Relaxed structures: Fm-3m Co(110) on Aea2 Si2CN4(100)

4 cells of Co(110) on 1 of Si2CN4(100), with [1-10] along [001]; the film is strained by −0.5% and −2.4% in the plane and +1.6% along its normal. The learned potential PET-MAD placed the film on the substrate, for up to three pairs of terminations. DFT then relaxed up to 6 Å on each side of the interface, with the rest of the substrate held and the rest of the film rigid, and the same atoms of each slab alone.

The interface (C7Co40N28Si14), relaxed in r2SCAN+rVV10:
89
Lattice="4.8351 0 0 2.4176 6.9684 0 0 0 44.8" pbc="T T F"
N 4.102 2.68 7.164
N 1.886 0.836 7.589
C 4.548 6.603 7.62
Si 2.612 2.332 7.657
N 4.683 5.425 7.65
Si 4.814 3.79 8.18
N 1.663 3.497 8.456
N 4.098 3.741 9.795
Si 2.419 4.102 9.914
N 2.147 5.763 10.098
C 7.036 6.93 10.397
N 4.607 1.131 10.683
Si 4.84 2.788 11.023
N 1.672 3.189 11.182
N 4.098 3.167 12.533
Si 2.423 2.816 12.688
N 2.144 1.196 13.072
C 2.175 0 13.213
N 4.561 5.772 13.355
Si 4.841 4.153 13.739
N 1.681 3.801 13.893
N 4.098 3.801 15.257
Si 2.423 4.153 15.411
N 2.144 5.772 15.796
C 4.593 0 15.937
N 4.561 1.196 16.078
Si 4.841 2.816 16.462
N 1.681 3.167 16.617
N 4.098 3.167 17.98
Si 2.423 2.816 18.134
N 2.144 1.196 18.519
C 2.175 0 18.66
N 4.561 5.772 18.801
Si 4.841 4.153 19.186
N 1.681 3.801 19.34
N 4.124 3.776 20.696
Si 2.458 4.194 20.845
N 2.232 5.858 21.175
C 4.662 0.051 21.498
N 4.622 1.213 21.846
Si 4.903 2.893 21.976
N 1.758 3.228 22.098
N 4.195 3.525 23.416
N 4.739 6.357 23.589
Si 2.519 3.262 23.676
C 2.355 0.515 23.975
Si 4.961 4.767 24.386
N 2.347 1.666 24.494
N 1.808 4.468 24.598
Co 3.715 4.96 26.329
Co 1.316 1.524 26.37
Co 3.786 1.525 26.353
Co 6.159 4.954 26.423
Co 4.99 6.684 27.543
Co 2.579 6.754 27.515
Co 4.983 3.234 27.551
Co 2.592 3.264 27.626
Co 1.411 1.492 28.795
Co 3.811 1.486 28.788
Co 3.826 4.994 28.834
Co 6.255 4.999 28.844
Co 5.054 3.231 30.034
Co 2.639 6.741 30.048
Co 5.052 6.735 30.048
Co 2.641 3.238 30.063
Co 1.441 1.504 31.299
Co 3.859 1.5 31.296
Co 3.861 4.986 31.294
Co 6.273 4.989 31.299
Co 2.652 3.245 32.538
Co 5.07 3.245 32.538
Co 2.652 6.729 32.538
Co 5.07 6.729 32.538
Co 1.443 1.503 33.796
Co 3.861 1.503 33.796
Co 3.861 4.987 33.796
Co 6.279 4.987 33.796
Co 2.652 3.245 35.054
Co 5.07 3.245 35.054
Co 2.652 6.729 35.054
Co 5.07 6.729 35.054
Co 1.443 1.503 36.312
Co 3.861 1.503 36.312
Co 3.861 4.987 36.312
Co 6.279 4.987 36.312
Co 2.652 3.245 37.57
Co 5.07 3.245 37.57
Co 2.652 6.729 37.57
Co 5.07 6.729 37.57

The strained slab of Fm-3m Co(110) alone (Co40), relaxed in r2SCAN+rVV10:
40
Lattice="4.8351 0 0 2.4176 6.9684 0 0 0 25.6" pbc="T T F"
Co 1.625 1.517 7.326
Co 4.042 1.517 7.326
Co 4.043 5.001 7.326
Co 6.46 5.001 7.326
Co 2.835 3.259 8.413
Co 5.252 3.259 8.413
Co 2.835 6.743 8.413
Co 5.252 6.743 8.413
Co 1.626 1.517 9.689
Co 4.043 1.517 9.689
Co 4.043 5.001 9.689
Co 6.461 5.001 9.689
Co 2.834 3.259 10.925
Co 5.252 3.259 10.925
Co 2.834 6.743 10.925
Co 5.252 6.743 10.925
Co 1.626 1.517 12.188
Co 4.043 1.517 12.188
Co 4.043 5.001 12.188
Co 6.461 5.001 12.188
Co 2.834 3.259 13.429
Co 5.252 3.259 13.429
Co 2.834 6.743 13.429
Co 5.252 6.743 13.429
Co 1.626 1.517 14.687
Co 4.043 1.517 14.687
Co 4.043 5.001 14.687
Co 6.461 5.001 14.687
Co 2.834 3.259 15.945
Co 5.252 3.259 15.945
Co 2.834 6.743 15.945
Co 5.252 6.743 15.945
Co 1.626 1.517 17.203
Co 4.043 1.517 17.203
Co 4.043 5.001 17.203
Co 6.461 5.001 17.203
Co 2.834 3.259 18.461
Co 5.252 3.259 18.461
Co 2.834 6.743 18.461
Co 5.252 6.743 18.461
